Relaxed point defects in Ta3N5 (Cmcm)

Each is one defect in a periodic cell, named by the atoms that it adds and removes. Nearby atoms may have rearranged, and its site needn't be the most stable one. Unless it was free, the lattice is the bulk crystal's, which may come from another functional.

One interstitial Se atom (N50SeTa30, charge -2), loosely relaxed in r2SCAN:
81
Lattice="0 -10.2603 0 0 0 10.2961 -9.6818 -5.1302 0" pbc="T T T"
Ta -7.736 -11.649 0.624
Ta -3.866 -11.63 0.613
Ta -9.676 -6.515 0.583
Ta -5.801 -6.514 0.587
Ta -1.922 -6.505 0.62
N -9.681 -12.249 0.736
N -5.799 -12.247 0.738
N -7.744 -7.126 0.667
N -3.865 -7.101 0.74
N -1.936 -1.978 0.733
N -7.752 -9.785 1.199
N -3.856 -9.78 1.21
N -0.113 -9.788 1.187
N -5.707 -4.655 1.19
N -1.949 -4.651 1.215
N -7.74 -12.584 2.533
N -5.794 -7.646 2.519
N -1.922 -7.52 2.548
N -0.02 -2.521 2.525
N -3.873 -2.379 2.548
Ta -0.006 -8.269 2.596
Ta -7.758 -8.248 2.572
Ta -3.881 -8.241 2.569
Ta -5.79 -3.118 2.603
Ta -1.947 -3.117 2.569
Se -7.763 -5.267 3.151
N -7.741 -9.829 3.879
N -3.86 -9.777 3.908
N -1.945 -4.652 3.912
N -0.523 -9.707 3.995
N -5.306 -4.566 3.979
N -5.798 -12.229 4.382
N -3.887 -7.104 4.351
N -0.007 -7.107 4.382
N -1.923 -1.98 4.367
Ta -7.746 -11.621 4.503
Ta -3.841 -11.623 4.53
N -7.741 -7.374 4.48
Ta -9.623 -6.45 4.464
Ta -1.955 -6.502 4.525
Ta -5.861 -6.441 4.457
Ta -3.882 -8.876 5.742
Ta -0.051 -8.89 5.75
Ta -1.931 -3.744 5.737
Ta -7.743 -8.905 5.81
Ta -5.775 -3.754 5.759
N -7.745 -13.493 5.878
N -5.795 -8.304 5.909
N -1.974 -8.241 5.938
N -0.008 -3.17 5.911
N -3.834 -3.113 5.935
N -9.567 -5.626 6.331
N -5.92 -5.626 6.321
N -7.744 -10.809 6.354
N -3.857 -10.723 6.365
N -1.945 -5.593 6.363
N -5.794 -12.962 7.705
Ta -7.733 -12.307 7.69
Ta -3.846 -12.269 7.72
N -7.741 -7.866 7.706
N -3.879 -7.799 7.723
N -0.007 -7.827 7.714
Ta -9.665 -7.146 7.685
Ta -5.799 -7.145 7.692
Ta -1.928 -7.132 7.719
N -1.921 -2.665 7.73
N -7.73 -10.769 9.042
N -9.678 -5.619 9.044
N -5.797 -5.618 9.042
N -3.868 -10.73 9.059
N -1.934 -5.603 9.06
N -7.741 -13.452 9.526
N -9.681 -8.309 9.51
N -5.805 -8.305 9.508
N -1.941 -8.283 9.515
N -3.864 -3.157 9.511
Ta -7.749 -8.918 9.66
Ta -3.878 -8.885 9.666
Ta -0.01 -8.893 9.667
Ta -5.801 -3.763 9.673
Ta -1.935 -3.759 9.67

One interstitial Se atom (N50SeTa30, charge +2), loosely relaxed in r2SCAN:
81
Lattice="0 -10.2603 0 0 0 10.2961 -9.6818 -5.1302 0" pbc="T T T"
Ta -5.788 -6.634 0.542
Ta -0.015 -1.513 0.531
Ta -3.88 -11.653 0.63
Ta -7.742 -11.614 0.604
Ta -1.917 -6.526 0.625
N -9.671 -12.287 0.746
N -5.817 -12.282 0.746
N -7.743 -7.176 0.678
N -3.858 -7.11 0.778
N -1.949 -1.978 0.774
N -9.282 -14.958 1.21
N -7.744 -9.767 1.202
N -3.881 -9.797 1.224
N -6.178 -4.689 1.211
N -1.934 -4.668 1.222
Se -7.735 -4.952 2.308
Ta -9.638 -13.259 2.62
Ta -5.87 -13.251 2.619
N -7.748 -12.346 2.579
Ta -7.756 -8.268 2.57
Ta -3.875 -8.261 2.581
N -9.681 -7.575 2.562
N -5.811 -7.572 2.565
N -1.909 -7.591 2.578
Ta -1.954 -3.135 2.585
N -3.898 -2.463 2.576
N -3.856 -9.795 3.927
N -0.049 -9.785 3.897
N -7.743 -9.742 3.938
N -5.753 -4.652 3.903
N -1.941 -4.665 3.927
N -9.675 -12.227 4.4
N -5.816 -12.225 4.402
N -7.746 -7.116 4.431
N -3.864 -7.122 4.378
N -1.945 -1.994 4.382
Ta -3.859 -11.638 4.539
Ta -5.793 -6.52 4.534
Ta -1.946 -6.509 4.538
Ta -0.011 -1.393 4.53
Ta -7.744 -11.572 4.557
Ta -9.678 -14.032 5.764
Ta -7.741 -8.854 5.786
Ta -3.859 -8.913 5.767
Ta -5.809 -3.771 5.766
Ta -1.948 -3.78 5.771
N -7.743 -13.418 5.904
N -5.786 -8.287 5.912
N -1.923 -8.306 5.911
N -3.878 -3.175 5.911
N -0.014 -3.158 5.913
N -3.869 -10.761 6.377
N -7.746 -10.715 6.394
N -9.669 -5.618 6.364
N -5.823 -5.617 6.367
N -1.94 -5.633 6.377
N -9.675 -13.004 7.735
N -5.806 -12.994 7.73
Ta -7.733 -12.273 7.707
Ta -3.848 -12.291 7.722
N -7.741 -7.789 7.723
N -3.854 -7.85 7.729
Ta -1.939 -7.162 7.719
Ta -5.774 -7.141 7.699
N -1.944 -2.722 7.725
Ta -0.011 -2.012 7.691
N -7.743 -10.743 9.042
N -3.868 -10.77 9.076
N -5.671 -5.623 9.081
N -1.923 -5.642 9.073
N -0.14 -0.495 9.082
N -7.74 -13.412 9.498
N -5.789 -8.295 9.531
N -0.015 -3.167 9.529
Ta -9.663 -14.016 9.601
Ta -7.747 -8.904 9.642
N -1.919 -8.319 9.558
Ta -5.83 -3.753 9.604
N -3.884 -3.191 9.552
Ta -3.845 -8.929 9.672
Ta -1.97 -3.803 9.674

One interstitial Se atom (N50SeTa30, charge +4), loosely relaxed in r2SCAN:
81
Lattice="0 -10.2603 0 0 0 10.2961 -9.6818 -5.1302 0" pbc="T T T"
Ta -5.652 -6.621 0.482
Ta -0.148 -1.494 0.484
Ta -7.741 -11.664 0.643
Ta -3.915 -11.633 0.634
Ta -1.884 -6.501 0.63
N -9.671 -12.299 0.768
N -5.819 -12.295 0.765
N -3.819 -7.086 0.78
N -1.987 -1.952 0.776
N -7.743 -6.871 0.885
N -9.287 -14.914 1.209
N -3.897 -9.776 1.217
N -7.737 -9.74 1.169
N -6.19 -4.651 1.204
N -1.908 -4.646 1.215
Se -7.738 -5.295 1.907
N -7.745 -12.655 2.593
Ta -7.754 -8.338 2.636
Ta -3.891 -8.272 2.608
N -9.677 -7.596 2.552
N -5.814 -7.581 2.556
N -1.949 -7.563 2.591
Ta -1.929 -3.144 2.607
N -3.861 -2.436 2.585
Ta -5.769 -13.288 2.668
Ta -0.048 -8.164 2.664
N -3.851 -9.788 3.939
N -0.033 -9.777 3.894
N -1.952 -4.658 3.939
N -5.768 -4.642 3.896
N -7.746 -9.795 3.95
N -5.799 -12.217 4.405
N -7.746 -7.117 4.399
N -3.882 -7.115 4.397
N -0.009 -7.092 4.403
N -1.926 -1.986 4.396
Ta -5.801 -6.521 4.523
Ta -0.005 -1.391 4.527
Ta -7.744 -11.636 4.561
Ta -3.836 -11.628 4.553
Ta -1.969 -6.499 4.55
Ta -7.744 -8.879 5.799
Ta -3.868 -8.903 5.781
Ta -0.008 -8.898 5.758
Ta -5.796 -3.768 5.761
Ta -1.939 -3.775 5.783
N -7.742 -13.424 5.901
N -5.803 -8.282 5.914
N -1.934 -8.299 5.92
N -3.866 -3.168 5.922
N 0.001 -3.156 5.919
N -3.86 -10.753 6.386
N -7.746 -10.742 6.385
N -9.658 -5.615 6.357
N -5.83 -5.613 6.357
N -1.949 -5.624 6.387
N -9.681 -12.995 7.726
N -5.801 -12.99 7.724
Ta -7.735 -12.288 7.686
Ta -3.832 -12.281 7.714
N -7.74 -7.801 7.729
N -3.878 -7.843 7.741
Ta -1.96 -7.153 7.713
Ta -9.676 -7.12 7.678
Ta -5.791 -7.12 7.677
N -1.921 -2.713 7.745
N -7.75 -10.754 9.046
N -3.903 -10.76 9.074
N -5.633 -5.592 9.067
N -1.902 -5.631 9.073
N -0.167 -0.464 9.071
N -7.741 -13.364 9.516
Ta -9.681 -13.973 9.565
Ta -7.745 -8.975 9.609
N -9.656 -8.253 9.593
N -5.828 -8.251 9.587
N -1.931 -8.307 9.559
Ta -5.812 -3.712 9.566
N -3.874 -3.177 9.56
Ta -3.845 -8.933 9.666
Ta -1.967 -3.801 9.659

One interstitial Se atom (N50SeTa30, charge +1, atomic moments summing to 0.7 μB), loosely relaxed in r2SCAN:
81
Lattice="0 -10.2603 0 0 0 10.2961 -9.6818 -5.1302 0" pbc="T T T"
Ta -7.748 -11.616 0.604
Ta -3.897 -11.607 0.61
Ta -5.777 -6.468 0.604
Ta -1.923 -6.473 0.632
Ta -0.019 -1.351 0.624
N -7.734 -7.053 0.729
N -1.967 -1.948 0.737
N -9.68 -12.197 0.783
N -5.825 -12.218 0.773
N -3.862 -7.084 0.758
N -3.898 -9.761 1.228
N -0.024 -9.754 1.211
N -7.69 -9.736 1.203
N -5.81 -4.628 1.221
N -1.923 -4.615 1.245
Ta -7.722 -8.117 2.495
Ta -1.981 -3.042 2.548
N -0.037 -2.204 2.519
N -7.763 -12.712 2.594
Ta -0.028 -8.271 2.593
Ta -3.878 -8.234 2.568
N -1.948 -7.56 2.585
N -5.793 -7.489 2.561
Ta -5.837 -3.115 2.573
N -3.883 -2.418 2.572
Se -9.231 -9.989 3.388
N -7.352 -9.79 3.872
N -3.875 -9.776 3.929
N -0.012 -9.802 3.92
N -5.821 -4.657 3.926
N -1.906 -4.668 3.926
N -5.8 -12.262 4.4
N -7.769 -7.154 4.389
N -3.894 -7.109 4.404
N -1.952 -2 4.398
Ta -3.878 -11.625 4.539
N -0.057 -7.257 4.466
Ta -5.827 -6.506 4.534
Ta -0.019 -1.363 4.517
Ta -7.735 -11.716 4.576
Ta -1.976 -6.556 4.582
Ta -3.895 -8.904 5.775
Ta -0.029 -8.894 5.797
Ta -5.808 -3.769 5.768
Ta -1.958 -3.761 5.805
N -7.743 -13.412 5.908
Ta -7.753 -8.852 5.86
N -5.809 -8.287 5.931
N -3.878 -3.172 5.931
N -0.011 -3.19 5.929
N -1.965 -8.313 5.952
N -3.895 -10.751 6.377
N -7.826 -10.74 6.35
N -5.834 -5.614 6.372
N -1.974 -5.621 6.386
N -0.008 -0.51 6.365
N -5.822 -12.941 7.726
Ta -7.751 -12.263 7.736
Ta -3.884 -12.268 7.735
N -7.747 -7.838 7.706
N -3.876 -7.812 7.736
N -0.003 -7.824 7.718
Ta -5.781 -7.129 7.728
N -1.942 -2.688 7.729
Ta -0.018 -1.987 7.729
Ta -1.934 -7.14 7.75
N -0.003 -0.449 9.042
N -7.75 -10.725 9.063
N -3.887 -10.725 9.071
N -5.789 -5.586 9.058
N -1.931 -5.597 9.086
N -7.753 -13.392 9.543
N -5.812 -8.269 9.532
N -3.882 -3.15 9.538
N -0.001 -3.135 9.547
N -1.938 -8.273 9.551
Ta -7.748 -8.87 9.658
Ta -3.88 -8.87 9.68
Ta -0.01 -8.879 9.68
Ta -5.817 -3.74 9.671
Ta -1.942 -3.741 9.677

One interstitial Se atom (N50SeTa30, charge +3, atomic moments summing to 0.8 μB), loosely relaxed in r2SCAN:
81
Lattice="0 -10.2603 0 0 0 10.2961 -9.6818 -5.1302 0" pbc="T T T"
Ta -5.774 -6.644 0.526
Ta -0.027 -1.521 0.524
Ta -7.741 -11.647 0.612
Ta -3.879 -11.646 0.622
Ta -1.919 -6.517 0.617
N -7.742 -7.174 0.704
N -9.68 -12.301 0.759
N -5.809 -12.294 0.757
N -3.859 -7.105 0.772
N -1.947 -1.971 0.767
N -9.263 -14.945 1.213
N -7.744 -9.795 1.207
N -3.889 -9.792 1.22
N -6.209 -4.676 1.213
N -1.927 -4.662 1.219
Se -7.738 -5.019 2.217
Ta -5.782 -13.256 2.649
N -7.744 -12.524 2.593
Ta -7.754 -8.29 2.573
Ta -3.896 -8.262 2.584
Ta -0.039 -8.134 2.646
N -9.675 -7.578 2.559
N -5.817 -7.57 2.563
N -1.943 -7.576 2.583
Ta -1.93 -3.134 2.587
N -3.865 -2.443 2.579
N -7.74 -9.763 3.937
N -3.853 -9.784 3.932
N -0.023 -9.776 3.89
N -1.945 -4.655 3.932
N -5.782 -4.64 3.893
N -5.8 -12.209 4.4
N -7.746 -7.1 4.402
N -3.875 -7.111 4.383
N -0.006 -7.083 4.396
N -1.932 -1.985 4.386
Ta -5.797 -6.523 4.543
Ta -0.007 -1.394 4.543
Ta -7.743 -11.592 4.552
Ta -3.841 -11.62 4.553
Ta -1.963 -6.493 4.55
Ta -9.68 -14.021 5.769
Ta -7.742 -8.868 5.789
Ta -3.861 -8.901 5.773
Ta -5.805 -3.76 5.772
Ta -1.944 -3.77 5.776
N -7.743 -13.413 5.899
N -5.796 -8.277 5.907
N -1.926 -8.297 5.911
N -3.874 -3.167 5.913
N -0.004 -3.149 5.91
N -7.748 -10.725 6.387
N -3.864 -10.75 6.383
N -9.673 -5.609 6.363
N -5.815 -5.607 6.364
N -1.944 -5.622 6.383
N -9.676 -13.003 7.731
N -5.806 -12.994 7.728
Ta -7.734 -12.273 7.706
Ta -3.839 -12.284 7.721
N -7.74 -7.805 7.726
N -3.864 -7.84 7.728
Ta -1.948 -7.156 7.718
Ta -5.782 -7.133 7.695
N -1.935 -2.712 7.727
Ta -0.003 -2.005 7.693
N -7.744 -10.755 9.055
N -3.872 -10.765 9.074
N -5.68 -5.617 9.084
N -1.921 -5.637 9.072
N -0.129 -0.49 9.087
N -7.742 -13.406 9.498
N -5.796 -8.289 9.536
N -3.882 -3.187 9.548
N -0.008 -3.161 9.535
Ta -9.668 -14.003 9.584
Ta -7.747 -8.922 9.647
N -1.924 -8.315 9.552
Ta -5.827 -3.741 9.589
Ta -3.846 -8.927 9.67
Ta -1.969 -3.799 9.67

One interstitial Se atom (N100SeTa60), loosely relaxed in r2SCAN:
161
Lattice="5.8091 -5.1302 10.2961 5.8091 -5.1302 -10.2961 13.5545 5.1302 0" pbc="T T T"
Ta 15.487 -1.37 -9.682
N 13.551 -1.972 -9.535
N 5.803 -4.656 -9.063
Ta 9.695 -3.137 -7.72
Ta 13.553 -3.119 -7.726
N 11.624 -2.437 -7.724
N 15.486 -2.428 -7.724
N 5.805 -4.696 -6.38
N 9.696 -4.673 -6.368
N 13.56 -4.654 -6.373
N 15.484 0.48 -6.371
N 9.73 -2.039 -5.886
N 13.559 -1.979 -5.908
N 17.426 -1.968 -5.907
N 21.306 -1.988 -5.904
Ta 9.684 -6.518 -5.759
N 5.765 -2.141 -5.838
Ta 7.806 -1.474 -5.752
Ta 11.638 -1.37 -5.763
Ta 15.495 -1.372 -5.769
Ta 19.364 -1.392 -5.754
Ta 5.799 -3.778 -4.513
Ta 9.717 -3.786 -4.517
Ta 13.567 -3.768 -4.529
Ta 17.434 -3.766 -4.521
Ta 15.471 1.357 -4.523
N 3.852 -3.189 -4.356
N 7.765 -3.177 -4.397
N 11.638 -3.175 -4.369
N 15.496 -3.16 -4.383
N 19.372 -3.196 -4.377
N 13.541 1.968 -4.38
N 9.7 -5.637 -3.913
N 13.562 -5.619 -3.919
N 7.694 -0.501 -3.935
N 11.611 -0.486 -3.931
N 15.477 -0.489 -3.925
N 19.372 -0.522 -3.919
N 11.621 -7.848 -2.565
Ta 9.693 -7.163 -2.562
Ta 13.55 -7.153 -2.565
N 5.813 -2.721 -2.575
N 9.687 -2.705 -2.574
N 13.564 -2.693 -2.576
N 17.438 -2.699 -2.571
N 21.314 -2.715 -2.569
Ta 3.873 -2.029 -2.561
Ta 7.746 -2.02 -2.577
Ta 11.624 -2.013 -2.57
Ta 15.505 -2.019 -2.578
Ta 19.379 -2.034 -2.574
N 11.61 2.437 -2.577
N 15.484 2.435 -2.567
Ta 13.549 3.111 -2.571
N 11.613 -0.46 -1.253
N 9.693 -5.618 -1.215
N 13.539 -5.616 -1.229
N 17.431 -5.607 -1.211
N 21.296 -5.616 -1.227
N 3.872 -0.486 -1.219
N 7.739 -0.485 -1.236
N 15.513 -0.468 -1.243
N 19.378 -0.492 -1.222
N 3.877 -3.164 -0.759
N 7.747 -3.169 -0.768
N 15.504 -3.15 -0.769
N 19.375 -3.167 -0.753
N 11.625 -3.148 -0.76
N 9.67 1.971 -0.762
N 13.551 1.971 -0.759
N 9.69 -8.287 -0.738
N 13.552 -8.285 -0.738
Ta 11.62 -8.899 -0.599
Ta 5.816 -3.773 -0.621
Ta 9.69 -3.762 -0.625
Ta 13.566 -3.756 -0.646
Ta 17.438 -3.757 -0.617
Ta 21.308 -3.767 -0.617
Ta 7.739 1.368 -0.624
Ta 11.611 1.376 -0.632
Ta 15.49 1.377 -0.624
Ta 9.697 -6.491 0.634
Ta 13.562 -6.491 0.61
Ta 17.425 -6.492 0.626
Ta 3.87 -1.379 0.62
Ta 7.731 -1.367 0.604
Ta 11.607 -1.351 0.617
Ta 15.528 -1.351 0.596
Ta 19.383 -1.369 0.618
Ta 13.551 3.756 0.621
N 9.665 -1.963 0.731
N 13.572 -1.939 0.734
N 11.63 -7.087 0.795
N 15.489 -7.105 0.776
N 5.806 -1.98 0.758
N 17.448 -1.969 0.751
N 21.312 -1.967 0.77
N 11.615 3.172 0.758
N 15.491 3.159 0.764
N 5.817 -4.651 1.23
N 21.297 -4.651 1.229
N 9.704 -4.631 1.235
N 13.626 -4.619 1.186
N 17.423 -4.642 1.233
N 3.877 0.47 1.232
N 7.736 0.479 1.22
N 11.602 0.504 1.213
N 15.504 0.488 1.219
Ta 9.661 -3.062 2.545
Ta 13.611 -3.034 2.489
N 15.525 -2.356 2.549
N 11.587 -2.234 2.519
Ta 11.608 -8.271 2.603
N 9.679 -7.567 2.586
N 13.56 -7.589 2.605
Ta 5.8 -3.119 2.573
Ta 17.436 -3.109 2.573
Ta 21.3 -3.12 2.572
N 3.873 -2.444 2.576
N 7.743 -2.421 2.567
N 19.364 -2.432 2.582
Ta 11.613 2.024 2.569
Ta 15.485 2.009 2.577
N 13.554 2.684 2.571
Se 12.165 -4.771 3.649
N 5.808 -4.656 3.925
N 9.667 -4.658 3.93
N 14.137 -4.691 3.871
N 17.43 -4.649 3.922
N 11.612 0.493 3.924
N 15.479 0.469 3.922
N 5.814 -1.982 4.387
N 9.676 -1.982 4.389
N 13.533 -2.014 4.363
N 17.417 -1.973 4.396
N 21.29 -1.981 4.399
Ta 7.743 -1.372 4.538
Ta 11.6 -1.353 4.524
Ta 15.478 -1.384 4.537
Ta 19.351 -1.375 4.538
Ta 9.653 -6.545 4.564
Ta 13.507 -3.784 5.731
Ta 5.808 -3.769 5.768
Ta 9.668 -3.762 5.798
Ta 17.404 -3.763 5.765
Ta 15.494 1.351 5.765
N 3.878 -3.179 5.917
N 7.743 -3.162 5.917
N 15.475 -3.163 5.915
N 11.569 -3.097 5.979
N 9.688 -5.625 6.385
N 11.616 -0.472 6.385
N 15.48 -0.497 6.375
N 19.362 -0.487 6.376
N 9.665 -2.707 7.749
N 13.545 -2.743 7.698
Ta 11.613 -2.021 7.738
Ta 15.48 -2.034 7.715
N 19.37 -0.481 9.073
N 11.613 -3.161 9.544
Ta 9.678 -3.766 9.687
